Relaxed surfaces of FeAl3Sb4 (P-4m2)

Miller indices refer to the conventional cell with roughly a = 4.3 Å, c = 12.2 Å. A slab's termination, or an adsorbate's site, needn't be the most stable one. Unless it was free, the lattice is the bulk crystal's, which may come from another functional.

A (101) slab (18 Al, 6 Fe and 24 Sb atoms), relaxed in r2SCAN with the first 20 atoms held:
48
Lattice="8.6789 0 0 0 13.0344 0 0 0 26.0626" pbc="T T F"
Sb 2.17 5.815 10.739
Sb 6.509 5.815 10.739
Al 2.17 0.694 11.232
Al 6.509 0.694 11.232
Sb 0 2.163 11.751
Sb 4.339 2.163 11.751
Fe 0 10.145 12.268
Fe 4.339 10.145 12.268
Sb 2.17 11.532 12.757
Sb 6.509 11.532 12.757
Al 2.17 6.561 13.303
Al 6.509 6.561 13.303
Sb 0 8.036 13.824
Sb 4.339 8.036 13.824
Al 0 2.905 14.314
Al 4.339 2.905 14.314
Sb 2.17 4.37 14.831
Sb 6.509 4.37 14.831
Al 2.17 12.284 15.324
Al 6.509 12.284 15.324
Sb 0 3.624 7.562
Sb 4.339 3.623 7.563
Al 2.169 2.198 8.136
Al 6.509 2.198 8.136
Sb 2.17 12.651 8.779
Sb 6.509 12.651 8.779
Sb 0 9.689 9.667
Sb 4.339 9.689 9.667
Al 0 4.372 10.115
Al 4.339 4.372 10.115
Fe 0 12.206 10.429
Fe 4.339 12.206 10.429
Al 2.17 8.645 11.004
Al 6.509 8.645 11.004
Sb 0 0.713 15.839
Sb 4.339 0.712 15.839
Fe 0 8.761 16.344
Fe 4.339 8.762 16.344
Sb 2.169 10.032 16.718
Sb 6.509 10.032 16.718
Al 2.169 4.969 17.478
Al 6.51 4.969 17.478
Sb 0 6.514 17.545
Sb 4.339 6.512 17.542
Al 0 2.09 18.095
Al 4.339 2.095 18.093
Sb 2.169 2.989 19.29
Sb 6.509 2.989 19.29

A (102) slab (18 Al, 6 Fe and 24 Sb atoms), relaxed in r2SCAN with the first 16 atoms held:
48
Lattice="8.6789 0 0 4.3394 15.0462 0 0 0 22.3158" pbc="T T F"
Al 4.339 0.014 10.707
Al 8.679 0.014 10.707
Al 2.17 3.807 10.729
Al 6.509 3.807 10.729
Fe 4.339 7.537 10.707
Fe 8.679 7.537 10.707
Al 6.509 11.267 10.685
Al 10.849 11.267 10.685
Sb 2.17 1.283 11.603
Sb 6.509 1.283 11.603
Sb 4.339 5.084 11.631
Sb 8.679 5.084 11.631
Sb 6.509 8.738 11.555
Sb 10.849 8.738 11.555
Sb 4.339 12.54 11.583
Sb 8.679 12.54 11.583
Sb 4.339 0.189 7.919
Sb 8.679 0.189 7.919
Sb 2.17 4.212 7.979
Sb 6.509 4.212 7.979
Sb 6.509 11.089 7.996
Sb 10.849 11.089 7.996
Sb 4.339 7.887 8.117
Sb 8.679 7.887 8.117
Al 6.509 13.715 8.285
Al 10.849 13.715 8.285
Al 4.339 2.805 8.643
Al 8.679 2.805 8.643
Al 2.17 6.678 9.388
Al 6.509 6.678 9.388
Fe 4.339 10.155 9.48
Fe 8.679 10.155 9.48
Fe 4.339 4.979 14.227
Fe 8.679 4.979 14.227
Al 2.17 1.002 14.336
Al 6.509 1.002 14.336
Al 6.509 8.711 14.33
Al 10.849 8.711 14.33
Al 4.339 12.585 14.345
Al 8.679 12.585 14.345
Sb 4.339 2.5 14.731
Sb 8.679 2.5 14.731
Sb 2.17 6.107 14.827
Sb 6.509 6.107 14.827
Sb 4.339 10.01 15.035
Sb 8.679 10.01 15.035
Sb 6.509 13.672 15.425
Sb 10.849 13.672 15.425

A (203) slab (36 Al, 12 Fe and 48 Sb atoms), relaxed in r2SCAN with the first 36 atoms held:
96
Lattice="8.6789 0 0 4.3394 27.8162 0 0 0 26.0163" pbc="T T F"
Fe 4.339 25.785 10.975
Fe 8.679 25.785 10.975
Sb 4.339 3.043 11.207
Sb 8.679 3.043 11.207
Al 6.509 22.088 11.472
Al 10.849 22.088 11.472
Sb 6.509 27.085 11.663
Sb 10.849 27.085 11.663
Al 4.339 18.324 11.934
Al 8.679 18.324 11.934
Sb 4.339 23.47 12.204
Sb 8.679 23.47 12.204
Al 6.509 14.559 12.395
Al 10.849 14.559 12.395
Sb 6.509 19.696 12.661
Sb 10.849 19.696 12.661
Fe 4.339 10.862 12.892
Fe 8.679 10.862 12.892
Sb 4.339 15.935 13.124
Sb 8.679 15.935 13.124
Al 2.17 7.165 13.39
Al 6.509 7.165 13.39
Sb 2.17 12.161 13.581
Sb 6.509 12.161 13.581
Al 4.339 3.4 13.851
Al 8.679 3.4 13.851
Sb 4.339 8.547 14.121
Sb 8.679 8.547 14.121
Al 6.509 27.451 14.312
Al 10.849 27.451 14.312
Sb 2.17 4.773 14.578
Sb 6.509 4.773 14.578
Fe 4.339 23.754 14.81
Fe 8.679 23.754 14.81
Sb 4.339 1.012 15.041
Sb 8.679 1.012 15.041
Sb 2.17 0.746 7.876
Sb 6.509 0.746 7.876
Sb 4.339 25.504 8.266
Sb 8.679 25.504 8.266
Sb 6.509 22.027 8.735
Sb 10.849 22.027 8.735
Sb 4.339 17.948 9.138
Sb 8.679 17.948 9.138
Fe 4.339 0.074 9.266
Fe 8.679 0.074 9.266
Al 4.339 20.599 9.269
Al 8.679 20.599 9.269
Al 6.509 16.511 9.713
Al 10.849 16.511 9.713
Sb 2.17 13.896 9.78
Sb 6.509 13.896 9.78
Al 6.509 24.767 9.809
Al 10.849 24.767 9.809
Sb 4.339 10.829 10.28
Sb 8.679 10.829 10.28
Al 2.17 1.658 10.365
Al 6.509 1.658 10.365
Sb 2.17 7.178 10.636
Sb 6.509 7.178 10.636
Al 4.339 5.689 10.946
Al 8.679 5.689 10.946
Fe 4.339 13.223 11.404
Fe 8.679 13.223 11.404
Al 2.17 9.853 11.729
Al 6.509 9.853 11.729
Al 6.509 19.821 15.387
Al 10.849 19.821 15.387
Sb 6.509 25.033 15.485
Sb 10.849 25.033 15.485
Sb 4.339 21.372 15.593
Sb 8.679 21.372 15.593
Al 4.339 16.382 15.861
Al 8.679 16.382 15.861
Al 2.17 12.517 16.332
Al 6.509 12.517 16.332
Fe 4.339 8.822 16.716
Fe 8.679 8.822 16.716
Sb 6.509 17.608 16.789
Sb 10.849 17.608 16.789
Sb 4.339 13.904 16.863
Sb 8.679 13.904 16.863
Sb 2.17 10.012 17.218
Sb 6.509 10.012 17.218
Al 2.17 4.877 17.302
Al 6.509 4.877 17.302
Sb 4.339 6.421 17.512
Sb 8.679 6.421 17.512
Al 4.339 1.381 17.782
Al 8.679 1.381 17.782
Al 6.509 26.162 17.897
Al 10.849 26.162 17.897
Sb 2.17 2.66 18.689
Sb 6.509 2.66 18.689
Sb 4.339 26.859 19.175
Sb 8.679 26.859 19.175
